Relaxed structures from a DFT study of these cases:
- W on Ga's site with added H near the interface of amorphous Al2O3 on amorphous InGaZnO4
- W on Ga's site near the interface of amorphous Al2O3 on amorphous InGaZnO4

They can include metastable forms and reference structures, such as a clean host or a free molecule. Learned potentials proposed many of the starting structures, and made any amorphous part.

A periodic cell (Al52Ga19HIn20O158WZn20, charge +4), relaxed in r2SCAN:
271
Lattice="11 0 0 0 11 0 0 0 25.6374" pbc="T T T"
O 0.244 9.843 0.246
O 7.538 9.354 0.268
Zn 6.952 0.166 0.428
Ga 8.228 3.643 0.425
Zn 3.492 0.519 0.51
In 2.524 3.834 0.507
O 5.597 7.217 0.799
Ga 5.643 5.285 1.013
In 9.404 8.94 1.035
In 10.885 6.028 1.119
In 3.424 7.364 1.113
O 5.913 3.099 1.229
O 8.916 5.234 1.176
O 1.296 7.638 1.194
O 3.805 5.264 1.391
O 3.284 9.754 1.368
O 3.122 2.094 1.631
Zn 10.9 2.799 1.718
O 0.437 0.875 1.795
O 8.988 2.569 1.786
Zn 1.435 9.595 1.826
O 5.959 0.108 2.233
O 0.867 4.403 2.245
O 8.921 10.417 2.472
Ga 5.873 1.938 2.576
O 9.699 7.424 2.607
O 6.318 5.492 2.802
Zn 8.443 5.695 3.022
Ga 10.422 0.206 3.142
In 4.39 9.89 3.072
O 3.99 7.777 3.211
Ga 2.905 1.845 3.409
O 0.478 9.633 3.59
Zn 8.81 2.772 3.698
Zn 4.916 4.44 3.784
O 4.658 2.403 3.924
In 7.428 10.595 3.905
O 7.144 1.717 3.964
Ga 1.408 4.745 3.981
O 1.197 6.646 3.988
In 5.877 7.182 4.046
Ga 10.851 7.874 3.978
O 3.001 0.117 4.062
O 1.734 2.81 4.376
O 9.166 4.488 4.425
O 5.866 9.307 4.463
O 10.119 1.357 4.554
O 3.243 5.031 4.56
Zn 2.949 7.05 4.709
O 7.703 6.864 4.946
Zn 1.651 10.286 5.045
O 6.179 4.11 5.249
Ga 6.005 2.291 5.522
O 8.63 9.947 5.459
Zn 0.312 2.627 5.727
O 10.589 7.885 5.845
O 0.841 4.613 5.875
O 4.689 7.055 5.897
In 7.854 4.946 5.994
O 2.323 8.723 6.114
In 2.897 3.938 6.363
In 9.398 0.558 6.497
O 7.34 1.454 6.548
Zn 10.761 5.984 6.528
In 8.505 8.115 6.478
In 4.628 9.02 6.482
O 0.404 10.497 6.642
O 4.545 2.626 6.748
O 4.815 10.988 6.662
H 2.138 6.76 7.022
O 9.929 2.532 7.162
O 1.813 2.342 7.307
O 9.009 6.111 7.339
Zn 3.416 1.127 7.443
W 0.839 8.901 7.443
O 1.424 6.845 7.668
O 6.92 8.78 7.664
Zn 4.878 6.55 7.833
In 6.538 10.946 7.932
O 7.029 4.173 7.951
O 3.884 4.917 7.962
Ga 5.254 3.494 8.295
O 10.294 8.457 8.377
O 8.627 0.163 8.482
In 8.15 2.432 8.543
O 4.317 8.383 8.499
O 6.043 1.843 8.849
In 0.294 3.012 8.773
O 1.715 9.4 8.86
Zn 8.249 5.435 9.087
O 3.477 0.39 9.222
Zn 2.192 6.057 9.339
O 6.161 6.248 9.325
O 0.075 1.109 9.579
O 9.431 3.84 9.62
Ga 3.987 9.717 9.728
In 6.7 8.252 9.761
Zn 1.788 0.57 9.943
O 1.688 4.164 9.89
O 5.889 10.192 9.931
O 4.666 3.603 10.213
Ga 10.154 7.807 10.179
O 8.449 7.071 10.293
O 0.568 6.727 10.432
In 9.492 0.17 10.493
Ga 5.045 5.373 10.549
O 3.622 6.57 10.517
Zn 6.008 1.393 10.664
O 7.997 1.646 10.654
Ga 2.966 3.247 11.01
O 9.948 9.301 11.266
O 2.224 1.664 11.501
O 3.511 9.377 11.559
In 9.168 2.969 11.731
In 1.022 5.316 11.848
Ga 4.375 7.512 11.975
O 6.002 8.498 12.086
O 5.606 5.959 12.197
Zn 7.713 6.403 12.168
O 5.176 1.211 12.308
O 10.153 0.974 12.44
O 0.018 3.562 12.372
O 2.893 4.444 12.389
O 8.207 4.627 12.465
Zn 5.185 10.311 12.456
Ga 0.955 1.391 12.823
Ga 9.902 9.032 13.144
Ga 2.316 9.109 13.193
O 8.412 7.866 13.271
O 3.268 7.433 13.388
O 0.591 8.273 13.425
Zn 4.375 4.854 13.505
O 1.634 10.814 13.624
Ga 6.007 1.987 13.723
O 7.866 2.174 13.69
O 0.293 5.644 13.745
Ga 6.815 8.495 13.936
O 5.917 3.8 13.978
Al 7.748 4.087 14.091
O 6.342 10.255 14.123
Al 0.004 3.96 14.225
O 0.746 2.311 14.382
O 9.565 10.032 14.631
Al 0.572 7.035 14.731
In 9.37 1.126 14.821
O 9.368 3.732 14.932
O 7.477 5.653 15.008
O 3.135 9.297 14.976
O 5.71 7.652 15.23
O 4.143 5.742 15.283
Al 3.651 7.571 15.284
O 5.372 1.483 15.405
Al 1.956 10.537 15.421
O 3.089 3.417 15.72
O 2.003 6.785 15.653
Al 6.227 10.973 15.744
Al 5.838 5.773 15.822
O 10.205 7.33 15.77
O 0.715 4.258 15.965
Al 2.471 5.064 16.048
Al 1.41 2.515 16.084
Al 8.612 6.565 16.104
O 2.289 1.011 16.24
O 8.111 8.345 16.246
Al 9.833 9.09 16.224
O 0.566 9.74 16.238
O 7.874 0.358 16.256
Al 4.609 2.807 16.388
O 10.514 1.888 16.569
Al 9.713 3.54 16.749
O 5.739 4.173 16.735
O 5.526 9.778 16.805
Al 6.499 8.265 16.957
O 8.908 5.162 17.194
O 8.023 2.845 17.31
O 6.688 6.439 17.35
O 3.937 7.699 17.262
Al 7.235 4.377 17.653
O 2.804 10.244 17.732
Al 7.88 1.181 17.822
O 2.511 5.225 17.816
O 4.31 2.016 17.913
Al 4.207 9.328 17.876
Al 1.083 9.665 17.94
O 1.559 2.605 18.011
Al 2.676 1.093 18.114
Al 2.711 6.896 18.312
O 10.115 9.162 18.279
O 1.362 8.019 18.449
O 10.337 3.555 18.498
O 6.451 0.551 18.642
Al 10.878 1.794 18.603
Al 1.161 4.315 18.656
O 6.72 8.524 18.725
O 0.856 0.209 18.776
O 9.301 0.845 18.783
O 0.146 5.802 18.834
Al 9.469 5.117 19.149
Al 10.707 7.508 19.122
Al 7.2 6.821 19.177
O 8.956 6.915 19.233
O 7.462 4.826 19.343
Al 5.119 1.58 19.469
Al 9.458 10.287 19.58
O 4.543 9.363 19.662
Al 6.359 10 19.805
O 3.346 0.967 19.866
O 3.406 6.751 19.934
O 0.428 1.903 20.384
O 1.82 4.228 20.37
O 5.935 6.425 20.383
O 6.001 2.853 20.461
O 7.989 10.146 20.487
Al 0.947 0.188 20.657
Al 6.175 4.66 20.827
Al 4.805 7.782 20.762
O 2.103 9.789 20.842
O 5.565 0.403 20.882
O 9.787 4.82 20.871
O 0.103 7.625 20.865
Al 3.757 10.563 20.904
O 10.444 10.301 21.003
Al 2.894 5.478 21.06
Al 1.167 2.989 21.49
O 6.15 8.814 21.498
O 4.343 4.623 21.686
Al 10.939 6.003 21.658
Al 1.664 8.211 21.738
Al 6.602 1.703 21.836
O 1.686 6.257 22.105
O 3.563 8.122 22.056
Al 7.576 9.624 22.126
O 8.294 2.343 22.271
O 7.259 4.84 22.313
Al 9.029 4.168 22.37
O 0.935 0.475 22.47
O 2.592 2.523 22.548
O 0.053 3.664 22.663
O 3.819 10.954 22.723
Al 10.585 10.223 22.816
Al 4.096 3.385 22.937
O 6.956 0.091 23.013
O 9.792 5.978 23.033
O 9.033 9.062 22.989
O 5.595 2.445 23.13
Al 2.398 0.865 23.249
O 0.743 8.848 23.256
Al 6.609 5.684 23.726
Al 4.095 7.827 23.683
Al 5.302 10.768 23.678
O 5.061 6.409 23.783
Al 9.227 7.447 23.76
Al 8.726 1.742 23.888
O 9.985 0.507 24.199
O 7.568 7.097 24.275
O 5.286 9.086 24.274
O 9.24 3.534 24.373
Al 0.032 3.82 24.383
O 4.031 3.427 24.728
O 2.746 7.896 24.789
O 2.059 0.505 24.898
Al 5.695 2.607 25.017
Al 0.997 8.339 24.987
O 6.634 4.546 25.147
O 5.175 0.768 25.172
O 7.491 1.886 25.189
O 0.977 5.048 25.21
O 10.248 7.58 25.22
Al 6.463 8.138 25.216
Al 0.387 0.675 25.508
O 0.531 2.515 25.464

A periodic cell (Al52Ga19HIn20O158WZn20, charge +4), relaxed in r2SCAN:
271
Lattice="11 0 0 0 11 0 0 0 25.6374" pbc="T T T"
O 7.535 9.359 0.271
O 0.247 9.852 0.256
Zn 6.95 0.171 0.433
Ga 8.229 3.659 0.427
Zn 3.495 0.511 0.515
In 2.526 3.841 0.508
O 5.592 7.224 0.807
Ga 5.643 5.293 1.019
In 9.404 8.946 1.038
In 10.887 6.039 1.117
In 3.419 7.371 1.141
O 5.912 3.103 1.23
O 8.917 5.252 1.181
O 1.291 7.652 1.209
O 3.806 5.267 1.404
O 3.282 9.752 1.381
O 3.137 2.096 1.625
Zn 10.906 2.811 1.722
O 0.444 0.888 1.796
O 8.995 2.585 1.78
Zn 1.432 9.611 1.847
O 5.94 0.103 2.235
O 0.876 4.419 2.232
O 8.918 10.44 2.451
Ga 5.852 1.935 2.571
O 9.708 7.441 2.62
O 6.325 5.497 2.806
Zn 8.454 5.716 3.03
Ga 10.421 0.215 3.136
In 4.369 9.886 3.099
O 3.977 7.773 3.245
Ga 2.898 1.845 3.401
O 0.483 9.663 3.62
Zn 8.785 2.788 3.686
Zn 4.911 4.448 3.78
O 4.649 2.408 3.927
In 7.424 10.594 3.886
O 7.135 1.718 3.952
Ga 1.429 4.755 3.965
O 1.21 6.652 3.998
Ga 10.877 7.892 3.979
O 2.979 0.125 4.064
In 5.878 7.181 4.051
O 1.713 2.815 4.338
O 9.161 4.494 4.43
O 10.099 1.369 4.538
O 5.871 9.308 4.466
O 3.247 5.03 4.574
Zn 2.937 7.054 4.795
O 7.709 6.886 4.964
Zn 1.633 10.347 5.112
O 6.176 4.118 5.247
O 8.659 9.933 5.414
Ga 5.995 2.3 5.512
Zn 0.275 2.649 5.674
O 0.838 4.594 5.855
O 4.695 7.052 5.906
O 10.632 7.902 5.854
In 7.842 4.967 5.993
O 2.314 8.776 6.104
In 2.881 3.952 6.374
In 9.368 0.553 6.462
O 7.329 1.46 6.536
Zn 10.765 5.95 6.509
In 8.557 8.136 6.504
In 4.701 9.015 6.483
O 4.825 10.991 6.644
O 0.446 10.578 6.738
O 4.545 2.641 6.751
O 9.93 2.521 7.146
O 1.807 2.305 7.27
O 9.029 6.105 7.335
H 0.741 0.203 7.433
Zn 3.439 1.129 7.43
W 0.975 8.527 7.516
O 6.924 8.801 7.631
O 1.403 6.78 7.707
Zn 4.824 6.532 7.831
In 6.531 10.961 7.933
O 7.035 4.172 7.955
O 3.861 4.89 7.998
Ga 5.256 3.489 8.309
O 10.265 8.498 8.346
O 8.618 0.171 8.448
In 8.153 2.432 8.528
O 4.376 8.377 8.506
In 0.304 2.976 8.754
O 6.042 1.843 8.857
O 1.766 9.263 8.879
Zn 8.268 5.423 9.082
O 3.466 0.362 9.192
Zn 2.227 5.96 9.297
O 6.15 6.238 9.306
O 0.153 0.979 9.383
O 9.458 3.81 9.616
In 6.682 8.243 9.719
Ga 3.982 9.701 9.722
O 1.69 4.11 9.893
O 5.892 10.193 9.928
Zn 1.828 0.551 10.025
Ga 10.155 7.801 10.134
O 4.677 3.601 10.232
O 8.441 7.064 10.269
In 9.545 0.145 10.407
O 0.553 6.693 10.407
Ga 5.056 5.374 10.548
O 3.612 6.554 10.511
O 8.028 1.618 10.625
Zn 6.056 1.348 10.668
Ga 2.984 3.246 11.026
O 9.945 9.284 11.239
O 2.243 1.664 11.53
O 3.494 9.383 11.552
In 9.175 2.938 11.732
In 1.01 5.314 11.842
Ga 4.364 7.505 11.968
O 5.98 8.5 12.088
O 5.61 5.959 12.197
Zn 7.735 6.401 12.151
O 10.203 0.96 12.306
O 5.194 1.207 12.304
O 0.029 3.548 12.386
O 2.883 4.442 12.402
O 8.227 4.62 12.457
Zn 5.171 10.308 12.459
Ga 0.95 1.385 12.83
Ga 9.894 9.041 13.116
Ga 2.307 9.107 13.193
O 8.404 7.874 13.261
O 3.26 7.435 13.382
O 0.582 8.279 13.419
Zn 4.388 4.843 13.498
O 1.639 10.816 13.629
Ga 6.034 1.972 13.72
O 7.902 2.158 13.677
O 0.259 5.645 13.735
Ga 6.8 8.493 13.92
O 5.935 3.786 13.963
Al 7.755 4.095 14.085
O 6.341 10.257 14.127
Al 10.985 3.958 14.227
O 0.648 2.256 14.406
O 9.568 10.05 14.609
Al 0.561 7.034 14.718
In 9.383 1.137 14.866
O 9.354 3.737 14.952
O 7.474 5.66 15.002
O 3.128 9.294 14.978
O 5.706 7.654 15.23
O 4.143 5.739 15.274
Al 3.644 7.568 15.279
O 5.387 1.486 15.404
Al 1.955 10.535 15.426
O 1.996 6.778 15.636
O 3.084 3.41 15.706
Al 6.23 10.971 15.749
Al 5.836 5.781 15.819
O 10.2 7.336 15.764
O 0.722 4.254 15.941
Al 2.47 5.061 16.037
Al 1.394 2.514 16.091
Al 8.607 6.571 16.103
O 2.279 1.016 16.239
O 8.11 8.352 16.246
Al 9.827 9.096 16.207
O 0.553 9.752 16.239
O 7.878 0.358 16.271
Al 4.607 2.806 16.382
O 10.502 1.898 16.609
O 5.734 4.178 16.728
Al 9.692 3.545 16.769
O 5.521 9.781 16.806
Al 6.497 8.27 16.956
O 8.9 5.17 17.199
O 8.01 2.851 17.326
O 6.685 6.443 17.348
O 3.928 7.699 17.258
Al 7.223 4.388 17.658
O 2.796 10.247 17.725
Al 7.874 1.185 17.838
O 2.502 5.228 17.807
O 4.306 2.018 17.909
Al 4.198 9.329 17.874
Al 1.071 9.672 17.943
O 1.556 2.615 18.013
Al 2.67 1.097 18.115
Al 2.704 6.898 18.311
O 10.115 9.17 18.288
O 1.359 8.024 18.447
O 10.333 3.568 18.509
O 6.443 0.552 18.645
Al 10.872 1.802 18.613
Al 1.159 4.323 18.663
O 6.714 8.528 18.725
O 0.854 0.217 18.78
O 9.294 0.854 18.801
O 0.144 5.811 18.84
Al 10.704 7.517 19.128
Al 9.465 5.128 19.157
Al 7.195 6.828 19.182
O 8.952 6.923 19.238
O 7.456 4.836 19.348
Al 5.114 1.584 19.47
Al 9.455 10.291 19.588
O 4.535 9.366 19.662
Al 6.353 10.001 19.809
O 3.342 0.972 19.865
O 3.399 6.754 19.933
O 0.428 1.91 20.389
O 1.82 4.234 20.374
O 5.928 6.432 20.386
O 5.998 2.857 20.462
O 7.984 10.146 20.489
Al 0.945 0.194 20.662
Al 6.169 4.667 20.832
Al 4.797 7.787 20.766
O 2.1 9.794 20.846
O 5.56 0.408 20.883
O 9.782 4.83 20.878
O 0.1 7.632 20.871
Al 3.754 10.569 20.906
O 10.441 10.31 21.01
Al 2.89 5.485 21.065
Al 1.168 2.995 21.495
O 6.143 8.821 21.498
O 4.34 4.63 21.689
Al 10.935 6.011 21.666
Al 1.661 8.218 21.746
Al 6.599 1.707 21.839
O 1.682 6.262 22.11
O 3.558 8.122 22.063
Al 7.572 9.628 22.129
O 8.292 2.349 22.276
O 7.255 4.847 22.317
Al 9.025 4.175 22.377
O 0.935 0.483 22.474
O 2.593 2.529 22.552
O 0.053 3.673 22.664
O 3.817 10.958 22.725
Al 10.584 10.232 22.823
Al 4.096 3.393 22.942
O 6.951 0.095 23.013
O 9.788 5.986 23.04
O 9.03 9.069 22.993
O 5.595 2.451 23.133
Al 2.399 0.871 23.254
O 0.744 8.857 23.264
Al 6.608 5.691 23.732
Al 4.089 7.828 23.693
Al 5.3 10.77 23.68
O 5.057 6.41 23.789
Al 9.224 7.456 23.767
Al 8.726 1.75 23.894
O 9.986 0.514 24.204
O 7.565 7.106 24.28
O 5.283 9.089 24.277
O 9.241 3.542 24.376
Al 0.034 3.829 24.385
O 4.034 3.437 24.73
O 2.745 7.898 24.804
O 2.062 0.509 24.902
Al 5.694 2.61 25.021
Al 1 8.351 24.998
O 5.175 0.771 25.173
O 7.49 1.891 25.192
O 6.637 4.556 25.154
O 0.98 5.058 25.206
O 10.249 7.591 25.223
Al 6.458 8.144 25.224
Al 0.391 0.683 25.514
O 0.536 2.523 25.463

A periodic cell (Al52Ga19HIn20O158WZn20, charge +4), relaxed in HSE06:
271
Lattice="11 0 0 0 11 0 0 0 25.6374" pbc="T T T"
Ga 8.308 3.72 0.31
O 7.579 9.396 0.287
O 0.24 9.857 0.261
Zn 6.976 0.213 0.445
Zn 3.537 0.539 0.523
In 2.599 3.869 0.501
O 5.654 7.221 0.796
Ga 5.711 5.292 1.042
In 10.925 6.054 1.127
In 3.477 7.364 1.148
In 9.411 8.958 1.089
O 5.895 3.173 1.156
O 8.975 5.246 1.206
O 1.344 7.647 1.189
O 3.862 5.284 1.387
O 3.361 9.801 1.429
O 3.105 2.098 1.649
O 9.102 2.564 1.561
Zn 0.014 2.829 1.623
O 0.461 0.905 1.741
Zn 1.508 9.598 1.769
O 6.011 0.229 2.221
O 0.942 4.411 2.252
Ga 5.915 2.029 2.507
O 9.803 7.436 2.615
O 8.949 10.348 2.651
O 6.37 5.476 2.857
In 4.611 9.804 3.012
Ga 10.493 0.195 3.088
Zn 8.536 5.756 3.081
O 4.093 7.742 3.233
Ga 2.96 1.861 3.429
Zn 8.853 2.769 3.421
O 0.61 9.677 3.536
O 4.691 2.546 3.832
Zn 4.934 4.569 3.835
O 7.197 1.97 3.87
Ga 1.504 4.813 3.952
O 1.329 6.692 3.977
Ga 10.987 7.909 3.955
In 6.037 7.205 4.121
In 7.517 10.796 4.149
O 3.323 0.124 4.223
O 6.168 9.248 4.215
O 9.367 4.366 4.314
O 1.732 2.685 4.447
O 10.076 1.296 4.482
O 3.253 4.942 4.633
Zn 3.062 7.088 4.832
O 7.873 6.695 4.985
Zn 1.772 10.236 5.015
Ga 5.868 2.339 5.394
Zn 10.79 2.991 5.431
O 6.202 4.13 5.512
O 6.342 0.624 5.83
O 0.842 4.606 5.765
O 4.834 6.761 5.83
O 10.668 7.997 5.782
Zn 4.321 0.212 5.935
O 8.482 10.039 5.929
In 8.241 4.698 6.028
O 2.401 8.708 6.081
In 2.706 3.586 6.268
O 4.215 2.064 6.506
In 8.651 7.984 6.547
In 9.817 0.53 6.558
Zn 0.136 6.129 6.58
O 0.635 10.54 6.582
O 9.255 2.615 6.7
Zn 5.517 5.05 7.147
O 9.348 6.064 7.278
O 4.778 10.055 7.327
H 1.425 1.465 7.448
O 1.181 2.397 7.353
In 4.81 7.965 7.426
W 1.004 8.776 7.463
In 6.952 10.604 7.646
O 1.417 7.063 7.746
O 6.996 8.452 7.824
O 3.909 4.17 7.877
O 7.324 4.387 7.957
O 10.277 8.665 8.315
O 8.773 0.412 8.396
Ga 4.493 2.469 8.499
O 6.18 1.67 8.592
In 8.126 2.532 8.556
O 5.446 6.322 8.662
O 1.82 9.502 8.865
Zn 8.632 5.435 9.003
Ga 4.447 10.342 9.153
O 3.58 0.931 9.273
In 0.449 2.932 9.302
O 4.245 8.534 9.415
O 9.575 3.747 9.607
O 0.344 0.924 9.72
O 6.23 10.248 9.815
Ga 4.602 5.316 9.964
In 6.409 8.013 9.957
O 1.895 4.03 10.101
Ga 10.087 7.937 10.065
O 4.648 3.463 10.249
O 8.436 7.02 10.165
Zn 2.381 8.082 10.265
Zn 2.038 0.194 10.402
In 9.589 0.248 10.49
Zn 6.249 1.155 10.587
O 8.098 1.701 10.646
O 0.614 7.133 10.609
O 3.276 6.394 10.797
Ga 3.1 3.096 11.247
O 9.754 9.359 11.241
O 5.846 6.24 11.275
O 2.847 9.682 11.601
In 1.313 5.417 11.668
O 2.281 1.569 11.752
In 9.16 3.005 11.842
Zn 7.778 6.372 12.027
Ga 4.411 7.131 12.113
O 5.24 1.192 12.212
O 10.974 3.785 12.242
O 5.598 8.611 12.207
O 10.155 1.087 12.542
O 3.003 4.365 12.53
O 8.115 4.623 12.482
Zn 4.761 10.362 12.493
Ga 0.967 1.359 12.999
Ga 9.771 8.986 13.084
O 8.197 7.927 13.152
Ga 2.173 9.191 13.292
O 3.266 7.485 13.439
O 0.485 8.324 13.444
Ga 6 1.966 13.686
O 0.641 5.676 13.665
O 7.85 2.218 13.753
O 5.865 3.794 13.936
Ga 6.622 8.602 13.859
O 1.452 10.84 13.913
Zn 4.028 4.331 14.042
Al 0.042 4.089 14.08
Al 7.699 4.128 14.12
O 6.22 10.358 14.14
O 0.946 2.587 14.31
O 9.462 10.012 14.56
Al 0.59 7.046 14.682
In 9.293 1.092 14.822
O 9.411 3.914 14.848
O 7.397 5.669 15.043
O 3.081 9.327 15.021
Al 3.613 7.612 15.322
O 5.691 7.714 15.263
O 5.337 1.546 15.41
O 4.096 5.81 15.39
O 10.13 7.301 15.602
Al 1.93 10.525 15.65
O 3.12 3.52 15.739
O 1.947 6.879 15.738
Al 6.169 0.024 15.77
Al 5.794 5.84 15.888
Al 1.334 2.573 16.073
O 0.677 4.334 16.056
Al 2.383 5.16 16.131
Al 8.566 6.57 16.099
Al 9.793 9.053 16.061
O 7.833 0.367 16.265
O 2.253 1.101 16.28
O 8.137 8.35 16.337
O 0.437 9.74 16.346
O 10.494 1.946 16.401
Al 4.61 2.832 16.459
Al 9.764 3.628 16.675
O 5.729 4.204 16.767
O 5.492 9.829 16.847
Al 6.494 8.322 16.986
O 8.043 2.869 17.238
O 8.893 5.2 17.198
O 3.918 7.739 17.298
O 6.664 6.491 17.38
Al 7.258 4.383 17.642
O 2.693 10.234 17.637
Al 7.891 1.222 17.813
O 4.263 2.031 17.95
O 2.493 5.275 17.877
Al 4.142 9.375 17.878
O 1.506 2.646 18.034
Al 2.608 1.121 18.137
Al 0.948 9.642 18.058
Al 2.711 6.944 18.363
O 10.297 3.563 18.487
O 10.157 9.149 18.524
O 1.353 8.019 18.564
O 6.459 0.612 18.651
Al 10.875 1.852 18.701
Al 1.128 4.363 18.665
O 0.861 0.26 18.824
O 9.321 0.876 18.77
O 6.725 8.565 18.752
O 0.096 5.805 18.88
Al 9.438 5.113 19.215
Al 7.191 6.852 19.187
O 7.441 4.813 19.341
O 8.929 6.895 19.336
Al 10.681 7.497 19.278
Al 5.097 1.584 19.484
Al 9.457 10.342 19.645
O 4.519 9.4 19.651
Al 6.354 10.035 19.814
O 3.321 0.939 19.866
O 3.438 6.79 19.963
O 1.864 4.283 20.354
O 5.936 6.449 20.388
O 0.448 1.95 20.455
O 5.973 2.866 20.463
O 7.974 10.231 20.511
Al 0.955 0.216 20.713
Al 6.141 4.679 20.809
Al 4.819 7.817 20.767
O 5.549 0.421 20.885
O 9.769 4.748 20.93
O 2.071 9.789 20.87
Al 3.737 10.542 20.926
O 0.105 7.514 21.002
Al 2.933 5.519 21.076
O 10.432 10.372 21.067
Al 1.292 3.035 21.483
O 6.163 8.855 21.48
O 4.362 4.634 21.677
Al 6.598 1.716 21.814
Al 0.036 5.823 21.802
Al 1.661 8.189 21.782
O 3.594 8.2 22.065
Al 7.59 9.648 22.129
O 8.273 2.379 22.246
O 1.79 6.291 22.174
O 7.19 4.885 22.315
Al 8.889 4.237 22.388
O 0.96 0.493 22.518
O 2.678 2.481 22.513
O 0.396 3.974 22.643
O 3.844 10.946 22.734
Al 4.133 3.395 22.921
Al 10.598 10.234 22.854
O 6.982 0.121 23.009
O 9.043 9.079 22.991
O 5.617 2.454 23.12
O 9.758 5.952 23.08
Al 2.439 0.858 23.27
O 0.754 8.862 23.293
Al 6.59 5.759 23.729
Al 4.108 7.884 23.696
Al 5.334 10.794 23.674
Al 8.726 1.739 23.841
O 5.04 6.447 23.779
Al 9.252 7.467 23.761
O 9.988 0.519 24.189
O 9.326 3.544 24.24
Al 0.117 3.881 24.336
O 7.573 7.157 24.251
O 5.327 9.121 24.287
O 4.064 3.454 24.704
O 2.786 7.958 24.831
O 2.099 0.481 24.914
Al 5.724 2.625 24.987
Al 1.016 8.351 25.01
O 7.511 1.946 25.14
O 6.718 4.622 25.133
O 5.205 0.798 25.16
O 10.257 7.601 25.24
Al 6.501 8.182 25.235
O 1.018 5.064 25.263
O 0.599 2.528 25.361
Al 0.413 0.69 25.476
